Relaxed structures from a DFT study of interstitial Cl in amorphous In-Ga-Zn oxide (In:Ga:Zn = 1:1:2)

They can include metastable forms and reference structures, such as a clean host or a free molecule. Learned potentials proposed many of the starting structures, and made any amorphous part.

A periodic cell (ClGa18In18O90Zn36, charge -1), relaxed in r2SCAN:
163
Lattice="12.6079 0 0 0 12.6079 0 0 0 12.6079" pbc="T T T"
O 9.878 0.107 0.116
Zn 7.21 3.109 0.058
O 1.657 6.181 0.078
O 10.939 9.65 0.206
O 5.093 9.872 0.189
O 3.356 12.007 0.165
O 5.929 4.564 0.276
O 8.14 9.308 0.271
O 11.549 6.875 0.389
O 1.507 10.05 0.427
In 9.639 7.832 0.68
O 7.253 11.975 0.721
Zn 11.743 0.424 0.889
O 8.07 6.16 0.897
O 2.527 3.331 0.956
Ga 6.209 6.447 0.965
In 2.671 1.111 1.107
Ga 12.467 9.895 1.205
Zn 2.943 6.883 1.271
Ga 8.498 0.591 1.372
Ga 10.708 3.78 1.388
O 12.503 4.404 1.418
Ga 0.263 6.208 1.428
Zn 6.704 9.98 1.447
Zn 3.459 10.305 1.378
O 8.084 2.362 1.542
O 11.292 2.086 1.804
In 4.476 3.796 2.048
O 4.52 5.996 1.965
O 12.09 11.471 2.066
O 6.282 7.894 2.178
O 4.369 1.694 2.254
O 3.295 8.494 2.379
O 12.533 8.586 2.5
O 9.912 4.843 2.598
In 1.024 3.22 2.727
Zn 8.056 5.16 2.671
O 9.537 8.202 2.724
O 1.428 1.179 2.849
O 1.501 6.35 2.816
O 4.538 11.253 2.775
O 9.403 0.157 2.903
O 6.314 4.058 3.219
Ga 4.744 7.594 3.238
O 7.269 10.316 3.306
Ga 4.863 0.354 3.409
Zn 7.352 2.355 3.418
Zn 1.633 8.318 3.419
O 2.923 3.726 3.654
Ga 11.07 8.371 3.664
O 6.623 0.648 3.787
In 10.562 1.711 3.756
In 7.696 8.349 3.812
Ga 12.154 11.292 3.883
Zn 8.113 11.897 4.016
O 12.038 3.407 4.147
Zn 10.778 4.957 4.254
Zn 2.514 5.504 4.286
O 7.649 6.241 4.309
Zn 5.51 10.53 4.331
O 8.934 2.816 4.425
O 1.31 11.219 4.499
Ga 1.665 0.443 4.588
O 11.301 6.839 4.631
O 5.502 8.625 4.619
O 11.869 0.321 4.663
O 4.267 6.378 4.702
O 11.231 9.902 4.684
O 3.562 0.563 4.764
In 5.971 5.04 5.069
Zn 3.475 2.496 5.191
O 1.511 8.29 5.287
O 8.696 8.513 5.669
O 1.541 1.95 5.83
O 1.322 5.067 5.837
O 9.013 11.733 5.751
O 5.668 11.607 5.905
In 0.254 6.87 6.029
In 12.543 3.303 6.143
O 4.579 3.828 6.123
O 10.218 4.811 6.132
In 8.923 6.463 6.081
Zn 1.761 10.095 6.077
Zn 10.687 0.034 6.236
Zn 10.007 9.98 6.218
In 4.501 7.929 6.363
O 10.763 1.954 6.527
In 8.829 3.112 6.493
Zn 7.311 12.443 6.622
O 7.303 4.884 6.712
O 3.613 9.756 6.696
Ga 4.112 12.057 6.792
O 7.315 1.735 6.89
Zn 3.083 4.89 6.952
O 2.146 12.017 7.178
O 4.146 1.287 7.283
Zn 5.632 2.509 7.327
O 6.366 7.77 7.356
Zn 7.665 9.18 7.416
O 3.191 6.746 7.502
O 11.735 6.921 7.714
O 11.154 11.408 7.676
In 2.171 1.537 7.91
O 12.183 3.733 8.119
O 9.542 9.359 8.086
O 1.13 9.574 8.073
O 7.669 11.111 8.096
O 9.007 6.488 8.213
Zn 10.646 5.125 8.251
O 2.512 3.727 8.383
In 6.97 6.102 8.5
In 10.955 1.894 8.646
O 9.392 3.446 8.554
O 4.54 11.429 8.558
In 0.431 11.504 8.7
O 0.327 1.009 8.842
Zn 0.423 7.948 8.752
In 3.127 9.905 8.767
Ga 9.486 11.208 8.768
Zn 10.14 7.79 9.106
Zn 0.905 4.589 9.199
O 9.559 0.406 9.255
O 5.816 2.88 9.275
Zn 6.248 10.95 9.344
O 5.15 5.759 9.369
Zn 7.821 3.392 9.59
In 3.263 6.557 9.605
Zn 3.897 3.194 9.76
O 1.207 6.439 9.794
O 2.785 1.577 10.034
O 6.459 9.181 10.139
O 2.312 11.339 10.139
Zn 3.854 12.586 10.071
O 11.202 5.358 10.182
O 11.731 8.403 10.161
O 3.646 8.519 10.25
Zn 6.371 1.334 10.332
O 7.379 5.105 10.489
O 9.484 10.465 10.564
Zn 0.813 1.619 10.742
O 5.723 12.235 10.702
O 11.283 2.081 10.768
O 12.433 11.248 10.776
Zn 8.131 8.892 10.921
O 3.571 4.755 11.048
Ga 11.225 9.931 11.015
Zn 9.566 1.065 11.076
O 7.938 2.16 11.132
O 0.756 3.7 11.104
Ga 11.421 3.851 11.149
Ga 5.537 5.266 11.138
O 9.321 7.414 11.132
Zn 12.183 6.756 11.153
Ga 5.144 8.743 11.343
Zn 8.886 5.586 11.639
Ga 1.549 11.455 11.813
O 5.428 7.008 11.968
Cl 4.936 2.021 12.157
Ga 2.093 4.442 12.152
O 10.031 4.117 12.337
O 0.905 0.574 12.452
Zn 9.017 10.982 12.53
Zn 5.405 11.927 12.596

A periodic cell (ClGa18In18O90Zn36, charge -1), relaxed in HSE06:
163
Lattice="12.6079 0 0 0 12.6079 0 0 0 12.6079" pbc="T T T"
O 9.873 0.12 0.092
Zn 7.097 3.005 0.074
O 1.721 6.159 0.082
O 10.946 9.637 0.177
O 5.11 9.875 0.167
O 3.362 12.022 0.164
O 5.897 4.534 0.307
O 8.16 9.312 0.289
O 1.504 10.075 0.433
O 11.487 6.898 0.536
O 7.267 11.971 0.716
In 9.58 7.843 0.845
Zn 11.741 0.451 0.878
O 2.541 3.326 0.925
O 8.014 6.118 1.035
Ga 6.172 6.423 1.023
In 2.672 1.132 1.072
Ga 12.454 9.925 1.185
Zn 2.964 6.899 1.276
Ga 8.511 0.593 1.356
Ga 10.737 3.813 1.411
O 12.529 4.403 1.416
Ga 0.312 6.195 1.36
Zn 6.706 9.985 1.443
Zn 3.469 10.31 1.359
O 8.039 2.342 1.548
O 11.282 2.105 1.81
In 4.464 3.795 2.035
O 4.522 5.987 1.997
O 12.08 11.501 2.044
O 4.378 1.703 2.205
O 6.258 7.91 2.189
O 3.31 8.505 2.379
O 12.54 8.695 2.534
O 9.909 4.808 2.648
In 1.017 3.214 2.709
O 1.439 1.191 2.819
Zn 8.042 5.064 2.758
O 1.497 6.4 2.79
O 9.534 8.203 2.843
O 4.533 11.262 2.765
O 9.399 0.175 2.888
O 6.27 4.013 3.268
Ga 4.732 7.602 3.255
O 7.268 10.305 3.309
Ga 4.848 0.367 3.37
Zn 7.329 2.319 3.435
Zn 1.632 8.351 3.406
O 2.897 3.749 3.61
In 10.544 1.733 3.746
Ga 11.119 8.382 3.695
O 6.594 0.619 3.797
In 7.647 8.337 3.822
Ga 12.153 11.323 3.857
Zn 8.104 11.906 3.979
O 12.055 3.421 4.154
Zn 2.506 5.53 4.247
Zn 10.832 5.013 4.277
O 7.564 6.231 4.313
Zn 5.507 10.548 4.315
O 8.915 2.8 4.427
Ga 1.707 0.451 4.545
O 1.295 11.255 4.507
O 11.828 0.339 4.635
O 11.442 6.851 4.61
O 5.482 8.64 4.627
O 3.574 0.618 4.714
O 4.266 6.381 4.698
O 11.229 9.941 4.674
Zn 3.451 2.524 5.113
In 5.917 5.021 5.091
O 1.551 8.335 5.285
O 8.634 8.484 5.661
O 8.99 11.793 5.73
O 1.56 1.917 5.823
O 1.347 5.073 5.822
O 5.668 11.554 5.932
In 0.345 6.897 6.034
In 12.586 3.268 6.128
O 4.556 3.775 6.11
O 10.129 4.868 6.112
In 8.767 6.434 6.09
Zn 9.875 10.036 6.053
Zn 1.762 10.122 6.105
Zn 10.71 0.042 6.232
In 4.522 7.957 6.366
O 10.766 1.971 6.522
In 8.838 3.105 6.484
Zn 7.282 12.469 6.615
O 3.609 9.761 6.741
O 7.304 1.764 6.838
O 7.238 4.946 6.753
Ga 4.147 11.918 6.899
Zn 3.075 4.864 6.954
O 2.156 11.958 7.224
Zn 5.6 2.459 7.314
O 4.189 1.145 7.367
O 6.367 7.818 7.387
Zn 7.618 9.259 7.394
O 3.291 6.716 7.456
O 11.828 6.94 7.698
O 11.181 11.522 7.738
In 2.214 1.493 7.897
O 9.529 9.506 7.929
O 12.18 3.737 8.064
O 7.65 11.167 8.12
Zn 10.615 5.107 8.22
O 9.023 6.569 8.216
O 1.111 9.531 8.158
O 2.516 3.66 8.349
O 9.377 3.452 8.527
In 10.976 1.897 8.63
In 6.997 6.18 8.552
Zn 10.366 7.953 8.562
O 4.568 11.296 8.642
Ga 9.487 11.282 8.741
In 0.449 11.509 8.716
O 0.36 1.024 8.83
In 3.089 9.861 8.821
Zn 0.503 7.87 8.933
O 5.831 2.864 9.25
Zn 0.897 4.579 9.178
O 9.532 0.463 9.253
O 5.21 5.766 9.395
Zn 6.294 10.875 9.424
Zn 7.814 3.417 9.586
In 3.352 6.551 9.554
Zn 3.904 3.161 9.741
O 1.369 6.363 9.691
O 2.816 1.539 10.026
O 11.3 5.306 10.096
O 11.593 8.411 10.081
Zn 3.881 12.546 10.075
O 3.723 8.492 10.248
O 6.57 9.097 10.188
O 2.312 11.33 10.158
Zn 6.406 1.32 10.284
O 7.374 5.104 10.531
O 9.471 10.452 10.52
Zn 0.856 1.624 10.717
O 11.286 2.103 10.738
O 5.767 12.232 10.7
O 12.441 11.232 10.772
Zn 8.265 8.802 10.945
O 3.621 4.71 11.03
Ga 11.21 9.947 10.992
Zn 9.573 1.122 11.073
O 7.931 2.184 11.13
O 0.788 3.674 11.099
Ga 11.473 3.856 11.142
Ga 5.531 5.246 11.168
Zn 11.333 6.842 11.214
O 9.35 7.279 11.399
Ga 5.207 8.709 11.355
Ga 1.551 11.467 11.82
Zn 8.728 5.482 11.856
O 5.444 6.982 12.007
Cl 4.935 1.99 12.12
Ga 2.127 4.448 12.113
O 10.111 4.158 12.349
O 0.911 0.583 12.435
Zn 8.992 10.998 12.485
Zn 5.414 11.932 12.584
